Relaxed point defects in Ca2SiO4 (P21/c)

Each is one defect in a periodic cell, named by the atoms that it adds and removes. Nearby atoms may have rearranged, and its site needn't be the most stable one. Unless it was free, the lattice is the bulk crystal's, which may come from another functional.

One O vacancy (Ca32O63Si16, charge +2), loosely relaxed in r2SCAN:
111
Lattice="-7.3014 0 -9.7487 8.3341 -9.6364 -0.1622 -8.3341 -9.6364 0.1622" pbc="T T T"
O -8.913 -6.074 -9.566
O -8.912 -15.648 -9.51
O -8.273 -12.565 -9.355
O -8.316 -2.948 -9.369
Ca -4.029 -11.793 -9.19
Ca -0.48 -10.385 -9.203
Si -7.521 -6.799 -9.121
Si -7.555 -16.42 -9.016
Ca -12.384 -11.745 -8.98
O 0.57 -8.381 -8.951
Ca -4.643 -15.183 -8.926
Ca -8.804 -10.375 -8.95
O -7.644 -8.391 -8.785
O -3.779 -7.658 -8.794
Ca -4.752 -5.541 -8.837
O -2.782 -13.584 -8.483
O -11.837 -7.553 -8.458
O -5.054 -9.915 -8.377
O -2.875 -3.982 -8.366
O -13.388 -9.747 -8.305
O -2.469 -9.961 -8.195
O -10.832 -10.033 -7.951
Si -3.76 -9.022 -7.905
O -6.889 -5.99 -7.83
Si -12.055 -8.983 -7.733
Ca -8.494 -4.36 -7.695
O -7.008 -15.722 -7.632
Ca -8.538 -13.971 -7.632
Ca 1.762 -9.102 -7.086
O 0.2 -10.74 -6.989
Si -2.992 -13.767 -6.861
O -8.149 -10.835 -6.776
Ca -6.576 -9.179 -6.845
Si -3.014 -4.235 -6.749
O -4.244 -14.78 -6.617
O -4.293 -5.224 -6.488
O -3.946 -18.398 -6.27
O -1.684 -14.551 -6.268
O -3.884 -8.76 -6.291
O -1.712 -5.095 -6.207
O -3.184 -12.343 -6.11
Ca -2.031 -10.375 -5.926
O -3.094 -2.846 -5.913
O -7.331 -3.515 -5.826
O -7.367 -13.216 -5.747
Si 0.804 -11.563 -5.7
Ca -10.354 -10.403 -5.673
Ca -2.657 -16.525 -5.627
Ca -6.173 -15.157 -5.57
Si -7.551 -11.619 -5.462
Ca -6.364 -5.565 -5.545
Ca -2.953 -6.897 -5.427
O 2.173 -10.82 -5.194
O -6.837 -7.767 -5.157
O 1.488 -7.826 -5.145
O -6.176 -10.867 -4.99
O -0.432 -11.462 -4.622
O -9.436 -8.42 -4.607
O -1.138 -8.42 -4.586
Si 0.095 -7.451 -4.519
O -8.756 -11.484 -4.363
Ca -0.966 -13.673 -4.257
Ca -4.504 -12.336 -4.255
Ca 3.396 -8.946 -4.286
Ca -1.084 -3.99 -4.202
Ca -4.572 -2.764 -4.182
Si -8.081 -7.662 -4.089
O 0.035 -15.703 -3.992
O 0.044 -6.042 -3.851
O -4.051 -16.484 -3.831
Ca -5.323 -8.952 -3.809
O -5.529 -14.292 -3.56
O -4.145 -6.971 -3.556
O -5.618 -4.725 -3.498
O -3.306 -0.894 -3.506
O -3.327 -10.536 -3.406
O -2.97 -14.063 -3.232
O -3.049 -4.532 -3.179
Si -4.208 -15.098 -3.003
Si -4.321 -5.508 -2.876
Ca -0.872 -10.383 -2.79
O -7.514 -8.437 -2.759
Ca -9.123 -10.084 -2.676
Ca 1.158 -14.908 -2.082
Si 4.698 -10.303 -2.057
Ca 1.343 -5.11 -2.064
O -0.368 -13.137 -2.049
O -0.362 -3.601 -2.026
O 3.402 -9.302 -1.941
Si -3.591 -10.322 -1.786
O -4.849 -9.324 -1.545
O -4.415 -15.334 -1.384
O 5.97 -9.485 -1.428
O 4.511 -11.733 -1.325
O -2.27 -9.522 -1.221
O -4.514 -5.662 -1.249
O -3.746 -11.748 -1.04
O 0.466 -10.832 -0.971
Ca -2.57 -13.723 -0.903
Ca -2.607 -4.094 -0.881
O -7.955 -10.856 -0.797
Si 0.248 -12.435 -0.691
Ca 5.081 -7.512 -0.697
Si 0.206 -2.816 -0.703
Ca -6.864 -8.866 -0.568
Ca -3.281 -7.535 -0.598
Ca 1.623 -8.897 -0.532
O 0.948 -6.706 -0.542
O 0.978 -16.284 -0.337
O 1.595 -13.226 -0.223
O 1.582 -3.57 -0.208

One O vacancy (Ca32O63Si16, charge +1, atomic moments summing to 0.4 μB), loosely relaxed in r2SCAN:
111
Lattice="-7.3014 0 -9.7487 8.3341 -9.6364 -0.1622 -8.3341 -9.6364 0.1622" pbc="T T T"
O -8.923 -6.066 -9.55
O -8.915 -15.654 -9.532
O -8.276 -12.566 -9.366
O -8.315 -2.956 -9.364
Ca -4.027 -11.774 -9.192
Ca -0.472 -10.388 -9.188
Si -7.533 -6.792 -9.092
Si -7.553 -16.416 -9.041
Ca -12.394 -11.729 -8.996
Ca -8.81 -10.378 -8.97
O 0.574 -8.376 -8.958
Ca -4.696 -15.174 -8.882
O -7.673 -8.387 -8.779
O -3.736 -7.625 -8.791
Ca -4.748 -5.534 -8.835
O -2.828 -13.594 -8.461
O -5.055 -9.869 -8.422
O -11.866 -7.539 -8.442
O -2.89 -3.958 -8.394
O -13.405 -9.739 -8.29
O -2.473 -9.955 -8.198
O -10.838 -10.006 -7.97
Si -3.756 -8.995 -7.919
O -6.922 -5.989 -7.792
O -6.979 -15.686 -7.688
Si -12.074 -8.974 -7.72
Ca -8.524 -4.352 -7.671
Ca -8.531 -13.97 -7.643
Ca 1.721 -9.095 -7.058
O 0.192 -10.776 -6.978
Ca -6.571 -9.179 -6.861
Si -3.029 -13.769 -6.835
O -8.158 -10.831 -6.789
Si -3.035 -4.198 -6.773
O -4.286 -14.773 -6.568
O -4.287 -5.214 -6.502
O -3.937 -18.407 -6.253
O -1.716 -14.556 -6.251
O -3.894 -8.734 -6.305
O -1.716 -5.013 -6.231
O -3.194 -12.333 -6.102
O -3.16 -2.794 -5.969
Ca -2.033 -10.348 -5.905
O -7.371 -13.212 -5.757
O -7.364 -3.539 -5.795
Si 0.788 -11.581 -5.673
Ca -10.372 -10.393 -5.678
Ca -2.685 -16.527 -5.595
Ca -6.275 -15.216 -5.531
Si -7.562 -11.618 -5.476
Ca -6.337 -5.574 -5.548
Ca -2.802 -6.903 -5.431
O 2.167 -10.852 -5.178
O -6.833 -7.774 -5.165
O 1.518 -7.831 -5.178
O -6.19 -10.862 -4.999
O -1.118 -8.431 -4.674
O -0.443 -11.468 -4.59
O -9.431 -8.42 -4.607
O -8.773 -11.497 -4.381
Ca -4.522 -12.35 -4.265
Ca -0.97 -13.673 -4.239
Ca 3.342 -8.944 -4.249
Si 0.221 -7.637 -4.223
Ca -1.028 -4.041 -4.208
Ca -4.559 -2.76 -4.188
Si -8.072 -7.668 -4.093
O 0.051 -15.71 -3.99
O 0.075 -6.067 -3.897
O -4.038 -16.503 -3.779
Ca -5.284 -8.94 -3.843
O -4.102 -6.967 -3.593
O -5.54 -14.305 -3.549
O -5.589 -4.731 -3.514
O -3.305 -0.894 -3.501
O -3.357 -10.515 -3.427
O -2.983 -14.063 -3.234
O -3.024 -4.521 -3.191
Si -4.218 -15.099 -2.988
Si -4.287 -5.513 -2.902
Ca -0.823 -10.182 -2.847
O -7.502 -8.45 -2.768
Ca -9.102 -10.104 -2.686
Ca 1.199 -14.914 -2.094
Ca 1.301 -5.172 -2.081
O -0.354 -13.214 -2.034
Si 4.727 -10.309 -2.05
O -0.364 -3.61 -2.019
O 3.444 -9.303 -1.894
Si -3.586 -10.316 -1.805
O -4.848 -9.32 -1.546
O -4.417 -15.322 -1.367
O 6.011 -9.503 -1.429
O 4.534 -11.741 -1.32
O -4.491 -5.671 -1.274
O -2.274 -9.51 -1.232
O -3.744 -11.741 -1.055
O 0.445 -10.848 -1.004
Ca -2.569 -13.722 -0.914
Ca -2.6 -4.103 -0.887
O -7.941 -10.872 -0.796
Si 0.243 -12.447 -0.709
Ca 5.073 -7.523 -0.728
Si 0.211 -2.832 -0.697
Ca -6.864 -8.873 -0.568
Ca 1.58 -8.885 -0.615
Ca -3.29 -7.536 -0.573
O 0.958 -6.685 -0.479
O 0.977 -16.295 -0.369
O 1.602 -13.215 -0.22
O 1.585 -3.579 -0.202

One Ca vacancy (Ca31O64Si16, charge -2), loosely relaxed in r2SCAN:
111
Lattice="-7.3014 0 -9.7487 8.3341 -9.6364 -0.1622 -8.3341 -9.6364 0.1622" pbc="T T T"
O -8.893 -15.432 -9.609
O -8.914 -6.041 -9.579
O -8.322 -12.501 -9.379
Ca -4.022 -11.692 -9.362
O -8.301 -2.918 -9.443
O -8.026 -17.827 -9.15
Si -7.574 -16.284 -9.138
Ca -12.474 -11.675 -9.009
Ca -0.204 -10.313 -9.002
Si -7.552 -6.73 -8.995
Ca -8.84 -10.327 -8.942
Ca -4.662 -5.543 -8.896
Ca -4.752 -15.139 -8.818
O -3.489 -7.552 -8.695
O -7.763 -8.313 -8.646
O -2.917 -13.504 -8.456
O -4.987 -9.757 -8.533
O -11.972 -7.517 -8.361
O -2.905 -3.882 -8.393
O -13.468 -9.755 -8.291
O -2.402 -9.984 -8.222
O -10.894 -9.965 -7.99
Si -3.662 -8.981 -7.948
O -6.996 -15.555 -7.794
Ca -8.559 -13.905 -7.673
Si -12.194 -8.983 -7.661
O -6.987 -5.869 -7.72
Ca -8.423 -4.058 -7.537
O 0.124 -11.181 -6.94
Ca -6.489 -9.195 -6.892
Si -3.048 -13.735 -6.829
O -8.118 -10.82 -6.809
Si -3.056 -4.173 -6.778
O -4.297 -14.744 -6.538
O -4.286 -5.219 -6.55
O -1.716 -14.53 -6.296
O -3.879 -8.783 -6.329
O -1.724 -4.989 -6.278
O -3.199 -12.337 -6.024
O -12.18 -8.808 -6.031
Ca -1.972 -10.385 -5.91
O -3.182 -2.806 -5.92
O -7.375 -13.205 -5.769
O 0.963 -13.293 -5.686
Ca -2.718 -16.54 -5.613
Ca -6.326 -15.286 -5.581
Ca -10.431 -10.362 -5.646
Si 0.791 -11.664 -5.527
Si -7.556 -11.612 -5.488
Ca -2.718 -6.94 -5.493
Ca -6.282 -5.614 -5.513
O 1.468 -7.785 -5.355
O -6.83 -7.809 -5.174
O -6.178 -10.878 -4.996
O 2.147 -11.012 -4.943
O -1.122 -8.454 -4.757
O -9.425 -8.407 -4.596
O -0.485 -11.479 -4.491
O -8.771 -11.486 -4.402
Ca 3.12 -8.965 -4.386
Si 0.255 -7.677 -4.301
Ca -1.005 -4.055 -4.265
Ca -1.003 -13.7 -4.215
Ca -4.553 -12.403 -4.216
Si -8.058 -7.684 -4.086
O 0.083 -15.729 -3.954
O -0.017 -6.08 -4.04
Ca -4.505 -2.76 -4.038
O -4.05 -16.547 -3.8
Ca -5.274 -8.957 -3.837
O -4.088 -6.996 -3.689
O -3.247 -0.836 -3.564
O -5.592 -14.39 -3.5
O -5.513 -4.766 -3.486
O -3.439 -10.503 -3.419
O -3.036 -14.099 -3.227
O -2.946 -4.603 -3.192
Si -4.248 -15.178 -2.965
O 0.762 -8.363 -2.896
Si -4.217 -5.582 -2.913
Ca -0.771 -10.045 -2.84
O -7.481 -8.48 -2.77
Ca -9.057 -10.14 -2.667
Ca 1.164 -5.411 -2.15
Ca 1.242 -14.842 -2.111
Si 4.759 -10.359 -2.113
O -0.315 -3.649 -2.067
O -0.372 -13.217 -2.019
Si -3.617 -10.287 -1.799
O 3.542 -9.321 -1.847
O 4.411 -11.868 -1.582
O -4.85 -9.257 -1.521
O 6.072 -9.739 -1.374
O -4.372 -15.424 -1.341
O -4.409 -5.753 -1.286
O -2.293 -9.511 -1.221
O -3.816 -11.716 -1.068
O 0.447 -10.833 -0.983
Ca -2.627 -13.68 -0.93
Ca -2.565 -4.13 -0.897
O -7.799 -10.918 -0.844
Ca 1.584 -8.837 -0.817
Si 0.209 -12.419 -0.708
Si 0.258 -2.865 -0.747
Ca 5.316 -7.63 -0.646
Ca -6.877 -8.828 -0.505
O 1.011 -16.219 -0.415
Ca -3.288 -7.575 -0.4
O 0.993 -6.682 -0.325
O 1.575 -13.182 -0.218
O 1.593 -3.64 -0.204

One Ca vacancy (Ca31O64Si16, charge -1, atomic moments summing to 0.9 μB), loosely relaxed in r2SCAN:
111
Lattice="-7.3014 0 -9.7487 8.3341 -9.6364 -0.1622 -8.3341 -9.6364 0.1622" pbc="T T T"
O -8.886 -15.444 -9.607
O -8.914 -6.038 -9.574
O -8.321 -12.506 -9.385
Ca -4.025 -11.696 -9.36
O -8.304 -2.916 -9.437
O -8.01 -17.834 -9.125
Si -7.564 -16.288 -9.13
Ca -12.473 -11.686 -9.026
Ca -0.223 -10.317 -9.01
Si -7.552 -6.735 -8.998
Ca -8.837 -10.334 -8.944
Ca -4.671 -5.546 -8.882
Ca -4.74 -15.136 -8.831
O -7.762 -8.32 -8.659
O -3.495 -7.553 -8.688
O -2.914 -13.504 -8.456
O -4.991 -9.764 -8.529
O -2.911 -3.878 -8.39
O -13.46 -9.753 -8.287
O -11.964 -7.511 -8.349
O -2.406 -9.987 -8.214
O -10.902 -9.965 -7.995
Si -3.667 -8.986 -7.947
O -6.998 -15.563 -7.779
Ca -8.562 -13.897 -7.671
Si -12.187 -8.973 -7.655
O -6.982 -5.879 -7.721
Ca -8.426 -4.08 -7.553
O 0.127 -11.155 -6.938
Ca -6.495 -9.193 -6.891
Si -3.04 -13.736 -6.83
O -8.125 -10.824 -6.809
Si -3.056 -4.167 -6.775
O -4.29 -14.746 -6.543
O -4.286 -5.214 -6.544
O -1.709 -14.531 -6.298
O -3.884 -8.795 -6.326
O -1.724 -4.984 -6.274
O -3.197 -12.344 -6.016
O -12.184 -8.813 -6.027
Ca -2.006 -10.399 -5.909
O -3.181 -2.801 -5.912
O -7.377 -13.203 -5.765
O 0.971 -13.281 -5.699
Ca -2.709 -16.534 -5.626
Ca -6.304 -15.243 -5.593
Ca -10.424 -10.368 -5.642
Si 0.791 -11.659 -5.536
Si -7.557 -11.608 -5.487
Ca -2.762 -6.925 -5.532
Ca -6.285 -5.619 -5.513
O 1.47 -7.795 -5.341
O -6.836 -7.81 -5.174
O -6.178 -10.876 -5
O 2.143 -11.002 -4.943
O -1.112 -8.442 -4.778
O -9.433 -8.405 -4.592
O -0.483 -11.475 -4.504
O -8.77 -11.482 -4.399
Ca 3.176 -8.998 -4.366
Si 0.241 -7.671 -4.279
Ca -1.011 -4.039 -4.263
Ca -1.007 -13.704 -4.218
Ca -4.552 -12.392 -4.21
Si -8.064 -7.681 -4.086
O 0.078 -15.725 -3.96
O 0.015 -6.074 -4.039
Ca -4.497 -2.774 -4.028
O -4.095 -16.544 -3.828
Ca -5.278 -8.953 -3.841
O -4.078 -6.999 -3.693
O -3.25 -0.836 -3.561
O -5.599 -14.381 -3.5
O -5.514 -4.775 -3.487
O -3.421 -10.495 -3.426
O -3.038 -14.115 -3.236
O -2.945 -4.604 -3.192
Si -4.26 -15.177 -2.972
O 0.765 -8.377 -2.903
Si -4.216 -5.588 -2.913
Ca -0.772 -10.083 -2.822
O -7.486 -8.472 -2.767
Ca -9.055 -10.136 -2.665
Ca 1.24 -14.85 -2.112
Si 4.76 -10.355 -2.107
Ca 1.178 -5.372 -2.12
O -0.322 -3.639 -2.064
O -0.372 -13.212 -2.028
O 3.54 -9.315 -1.855
Si -3.612 -10.288 -1.804
O 4.412 -11.864 -1.581
O -4.848 -9.262 -1.523
O -4.374 -15.431 -1.351
O 6.071 -9.728 -1.371
O -4.407 -5.759 -1.287
O -2.289 -9.514 -1.221
O -3.813 -11.722 -1.082
O 0.451 -10.837 -0.981
Ca -2.622 -13.685 -0.933
Ca -2.57 -4.128 -0.894
O -7.801 -10.911 -0.835
Ca 1.589 -8.842 -0.796
Si 0.212 -12.425 -0.711
Si 0.252 -2.858 -0.742
Ca 5.302 -7.626 -0.641
Ca -6.874 -8.826 -0.519
O 1.017 -16.222 -0.406
Ca -3.285 -7.577 -0.399
O 0.99 -6.684 -0.332
O 1.575 -13.19 -0.22
O 1.589 -3.639 -0.211

One Si vacancy (Ca32O64Si15, charge -4), loosely relaxed in r2SCAN:
111
Lattice="-7.3014 0 -9.7487 8.3341 -9.6364 -0.1622 -8.3341 -9.6364 0.1622" pbc="T T T"
O -8.784 -6.059 -9.655
O -5.711 -3.945 -9.699
O -8.921 -15.613 -9.476
Ca -13.101 -11.714 -9.458
O -8.325 -12.556 -9.417
Ca -3.42 -11.74 -9.377
O -1.17 -12.517 -9.324
Ca -0.184 -10.577 -9.25
Si -7.427 -6.825 -9.117
Si -7.56 -16.355 -8.988
Ca -8.781 -10.366 -8.918
O 0.564 -8.308 -8.918
Ca -4.603 -5.587 -8.907
O -7.635 -8.423 -8.846
Ca -4.902 -15.032 -8.652
O -3.414 -7.586 -8.66
O -4.858 -9.846 -8.595
O -11.932 -7.323 -8.364
O -11.089 -13.491 -8.286
O -13.22 -9.639 -8.319
O -3.406 -13.511 -8.142
O -2.29 -9.957 -8.15
Si -3.602 -9.023 -7.953
O -10.593 -9.564 -7.801
Ca -8.507 -4.297 -7.836
O -6.972 -15.594 -7.65
Ca -8.515 -13.9 -7.66
Si -12.008 -8.794 -7.657
O -6.926 -6.112 -7.738
Ca 1.833 -9.128 -7.108
O 0.332 -10.815 -6.977
Ca -6.401 -9.122 -6.999
O -7.824 -10.861 -6.914
Si -2.988 -4.135 -6.854
Si -3.134 -13.765 -6.587
O -4.279 -5.1 -6.572
O -1.703 -5.06 -6.367
O -1.747 -14.614 -6.332
O -3.908 -8.814 -6.345
O -4.057 -18.285 -6.218
O -4.352 -14.75 -6.122
Ca -1.99 -10.362 -5.856
O -2.983 -2.784 -5.948
O -7.42 -3.605 -5.795
O -7.387 -13.228 -5.735
O -3.02 -12.415 -5.692
Si 0.837 -11.64 -5.657
Ca -6.316 -5.626 -5.556
Si -7.456 -11.607 -5.512
Ca -10.424 -10.229 -5.527
Ca -2.802 -6.886 -5.539
Ca -2.846 -16.47 -5.423
O 1.394 -7.826 -5.368
Ca -6.366 -15.226 -5.284
O 2.235 -10.965 -5.155
O -6.91 -7.866 -5.219
O -6.08 -10.985 -4.887
O -1.186 -8.395 -4.706
O -9.528 -8.261 -4.68
O -0.379 -11.463 -4.567
O -8.73 -11.372 -4.533
Ca -1.021 -4.019 -4.403
Ca -1.012 -13.692 -4.275
Si 0.215 -7.685 -4.231
Ca -4.428 -2.761 -4.151
Ca 3.034 -8.936 -4.114
Si -8.12 -7.718 -4.098
O 0.126 -15.738 -3.938
Ca -4.449 -12.399 -3.942
Ca -5.352 -8.975 -3.896
O -4.356 -6.959 -3.916
O 0.069 -6.094 -3.941
O -4.304 -16.541 -3.686
O -3.385 -0.69 -3.723
O -3.321 -10.384 -3.454
O -5.595 -4.663 -3.528
O -3.004 -4.72 -3.504
O -5.628 -14.28 -3.214
O -3.018 -14.227 -3.166
Si -4.308 -5.577 -3.075
O 0.807 -8.563 -2.977
Si -4.316 -15.18 -2.81
Ca -0.821 -10.135 -2.833
O -7.557 -8.578 -2.819
Ca -8.706 -10.807 -2.337
Si 4.813 -10.35 -2.257
O -0.636 -3.427 -2.344
Ca 1.245 -14.835 -2.083
O -0.387 -13.205 -2.08
O 4.383 -11.883 -1.909
Si -3.631 -10.256 -1.841
O 3.64 -9.294 -1.813
Ca 0.947 -4.87 -1.827
O -4.824 -9.179 -1.597
O 6.149 -9.801 -1.513
O -4.354 -5.796 -1.455
O 4.084 -5.835 -1.367
O -3.996 -11.75 -1.314
Ca -2.404 -4.062 -1.237
O -2.322 -9.577 -1.149
O 0.388 -10.852 -1.016
Ca -2.714 -13.705 -0.78
Ca 1.603 -8.932 -0.817
Si 0.213 -12.443 -0.749
Ca 5.268 -7.708 -0.675
Ca -6.823 -8.721 -0.586
O -7.658 -10.687 -0.458
O 1.079 -6.754 -0.464
Ca -3.243 -7.514 -0.395
O 0.944 -16.188 -0.341
O 1.568 -13.216 -0.29

One Si vacancy (Ca32O64Si15, charge -3, atomic moments summing to 0.9 μB), loosely relaxed in r2SCAN:
111
Lattice="-7.3014 0 -9.7487 8.3341 -9.6364 -0.1622 -8.3341 -9.6364 0.1622" pbc="T T T"
O -8.797 -6.045 -9.661
O -5.813 -3.758 -9.732
O -8.88 -15.642 -9.503
O -8.309 -12.547 -9.392
Ca -3.477 -11.754 -9.379
O -1.181 -12.523 -9.336
Ca -12.792 -11.674 -9.267
Ca -0.207 -10.616 -9.219
Si -7.432 -6.788 -9.13
Si -7.525 -16.402 -9.015
O 0.594 -8.364 -8.977
Ca -8.76 -10.345 -8.927
O -7.598 -8.391 -8.863
Ca -4.619 -5.554 -8.94
O -3.481 -7.554 -8.689
Ca -4.87 -15.067 -8.646
O -4.87 -9.846 -8.595
O -11.262 -13.425 -8.326
O -13.242 -9.598 -8.312
O -11.866 -7.32 -8.341
O -2.291 -9.91 -8.194
O -3.378 -13.537 -8.143
Si -3.618 -9.001 -7.975
O -10.637 -9.65 -7.827
O -6.919 -6.05 -7.767
Ca -8.588 -4.305 -7.813
O -6.952 -15.655 -7.663
Ca -8.456 -13.932 -7.67
Si -11.999 -8.788 -7.648
Ca 1.821 -9.126 -7.083
O 0.298 -10.807 -6.965
Ca -6.396 -9.109 -6.988
O -7.823 -10.839 -6.908
Si -3.038 -4.113 -6.882
Si -3.14 -13.768 -6.578
O -4.306 -5.11 -6.6
O -1.73 -5.026 -6.452
O -3.9 -8.799 -6.361
O -1.756 -14.613 -6.29
O -4.037 -18.286 -6.209
O -4.357 -14.756 -6.119
O -3.033 -2.776 -5.959
Ca -1.995 -10.352 -5.873
O -7.388 -13.226 -5.751
O -7.435 -3.601 -5.792
O -3.043 -12.399 -5.711
Si 0.815 -11.637 -5.651
Ca -2.807 -6.87 -5.551
Ca -6.336 -5.628 -5.556
Si -7.461 -11.604 -5.515
Ca -10.437 -10.231 -5.518
Ca -2.843 -16.469 -5.384
O 1.405 -7.816 -5.352
Ca -6.362 -15.224 -5.288
O 2.209 -10.946 -5.159
O -6.914 -7.87 -5.195
O -6.092 -10.987 -4.869
O -1.181 -8.386 -4.715
O -9.531 -8.278 -4.672
O -0.397 -11.468 -4.555
O -8.743 -11.386 -4.538
Ca -1.062 -4.009 -4.449
Ca -0.994 -13.704 -4.255
Si 0.213 -7.673 -4.232
Ca 3.038 -8.93 -4.093
Si -8.127 -7.748 -4.072
Ca -4.463 -2.75 -4.142
Ca -4.447 -12.389 -3.958
O 0.053 -6.074 -3.963
O 0.114 -15.773 -3.886
O 4.939 -10.331 -3.878
Ca -5.347 -8.981 -3.881
O -4.353 -6.965 -3.919
O -4.299 -16.54 -3.637
O -5.615 -4.67 -3.539
O -3.024 -4.713 -3.535
O -3.331 -10.383 -3.442
O -5.632 -14.27 -3.218
O -3.019 -14.22 -3.161
Si -4.32 -5.575 -3.092
O 0.802 -8.527 -2.959
Si -4.322 -15.162 -2.791
Ca -0.811 -10.117 -2.835
O -7.573 -8.646 -2.803
O -0.662 -3.456 -2.373
Ca -8.667 -10.879 -2.348
Si 4.835 -10.357 -2.248
Ca 1.263 -14.849 -2.063
O -0.388 -13.228 -2.043
O 4.373 -11.881 -1.902
Ca 0.904 -4.888 -1.937
Si -3.606 -10.247 -1.827
O 3.679 -9.285 -1.782
O -4.831 -9.207 -1.565
O 6.202 -9.841 -1.526
O -4.358 -5.779 -1.47
O -3.904 -11.74 -1.256
O 4.066 -5.781 -1.337
O -2.302 -9.53 -1.161
Ca -2.439 -4.068 -1.244
O 0.407 -10.851 -1.02
Ca -2.624 -13.713 -0.839
Ca 1.609 -8.898 -0.806
Si 0.229 -12.439 -0.731
Ca 5.253 -7.717 -0.681
Ca -6.85 -8.811 -0.58
O 1.078 -6.667 -0.479
O -7.516 -10.942 -0.411
Ca -3.254 -7.495 -0.42
O 1 -16.249 -0.349
O 1.581 -13.216 -0.266

One interstitial O atom (Ca32O65Si16, charge -2), loosely relaxed in r2SCAN:
113
Lattice="-7.3014 0 -9.7487 8.3341 -9.6364 -0.1622 -8.3341 -9.6364 0.1622" pbc="T T T"
O -9.048 -15.633 -9.495
O -8.858 -5.984 -9.506
O -8.378 -12.448 -9.388
O -8.346 -2.939 -9.385
Ca -4.109 -11.741 -9.331
Ca -12.492 -11.762 -9.168
Ca -0.405 -10.358 -9.125
Si -7.488 -6.757 -9.052
Si -7.648 -16.357 -9.045
Ca -4.848 -15.187 -8.896
O 0.548 -8.311 -8.896
Ca -9.018 -10.223 -8.792
O -7.625 -8.36 -8.829
Ca -4.741 -5.515 -8.808
O -12.539 -7.726 -8.746
O -3.635 -7.563 -8.703
O -2.897 -13.512 -8.474
O -5.039 -9.814 -8.509
O -2.959 -3.935 -8.361
O -13.439 -9.941 -8.301
O -2.463 -9.963 -8.197
O -11.095 -10.5 -7.963
Si -3.742 -8.991 -7.938
O -7.036 -15.532 -7.766
Si -11.998 -9.045 -7.768
Ca -8.611 -13.883 -7.677
O -6.906 -5.982 -7.723
Ca -8.522 -4.331 -7.658
O -10.443 -8.207 -7.599
Ca 1.868 -9.169 -7.081
O 0.202 -10.803 -6.932
Ca -6.548 -9.144 -6.909
Si -3.08 -13.757 -6.85
O -8.136 -10.764 -6.756
Si -3.054 -4.19 -6.74
O -4.343 -14.762 -6.646
O -4.323 -5.181 -6.472
O -4.108 -18.501 -6.286
O -1.762 -14.566 -6.304
O -3.942 -8.774 -6.319
O -1.735 -5.06 -6.284
O -3.202 -12.365 -6.016
O 0.904 -13.198 -5.896
Ca -2.053 -10.335 -5.856
Ca -2.666 -16.677 -5.843
O -7.448 -13.176 -5.778
O -3.068 -2.864 -5.81
Ca -10.442 -10.336 -5.693
Ca -6.328 -15.19 -5.575
Si 0.764 -11.594 -5.607
Si -7.576 -11.584 -5.452
Ca -2.8 -6.927 -5.472
Ca -6.328 -5.576 -5.474
O 1.471 -7.765 -5.364
O -6.887 -7.79 -5.187
O 2.15 -10.912 -5.09
O -6.178 -10.888 -4.962
O -1.124 -8.378 -4.757
O -0.473 -11.455 -4.534
O -9.464 -8.407 -4.484
O -8.782 -11.454 -4.357
Ca -1.037 -13.678 -4.281
Si 0.256 -7.634 -4.275
Ca -1.059 -4.026 -4.277
Ca 3.171 -8.881 -4.194
Ca -4.485 -12.319 -4.124
Si -8.088 -7.647 -4.072
Ca -4.511 -2.72 -4.081
O 0.082 -15.672 -4.015
O 0.068 -6.035 -4.015
O -4.061 -16.502 -3.884
Ca -5.323 -8.924 -3.846
O -4.218 -6.925 -3.722
O -5.559 -14.305 -3.57
O -3.296 -10.397 -3.489
O -3.321 -0.797 -3.517
O -5.574 -4.672 -3.442
O -3.005 -14.078 -3.25
O -2.998 -4.579 -3.183
Si -4.235 -15.133 -3.052
O 0.803 -8.4 -2.937
Si -4.286 -5.538 -2.892
Ca -0.814 -10.032 -2.832
Ca -9.047 -10.052 -2.666
O -7.468 -8.389 -2.747
Ca 1.152 -14.866 -2.119
Si 4.752 -10.291 -2.063
Ca 1.238 -5.261 -2.143
O -0.451 -13.241 -2.017
O -0.411 -3.628 -2.048
Si -3.611 -10.294 -1.862
O 3.522 -9.255 -1.801
O -4.924 -9.385 -1.626
O 4.477 -11.776 -1.455
O -4.419 -15.38 -1.429
O 6.054 -9.569 -1.388
O -3.835 -11.805 -1.307
O -4.433 -5.738 -1.267
O -2.355 -9.516 -1.156
O 0.482 -10.868 -1.083
Ca -2.615 -13.716 -0.951
Ca -2.601 -4.127 -0.907
O -7.909 -10.899 -0.81
Ca 1.495 -8.846 -0.771
Si 0.153 -12.413 -0.725
Ca 5.045 -7.558 -0.731
Si 0.18 -2.852 -0.73
O 0.787 -16.222 -0.457
Ca -6.785 -8.794 -0.448
O 1.016 -6.62 -0.409
O 1.502 -13.209 -0.222
O 1.516 -3.665 -0.248
Ca -3.267 -7.529 -0.123
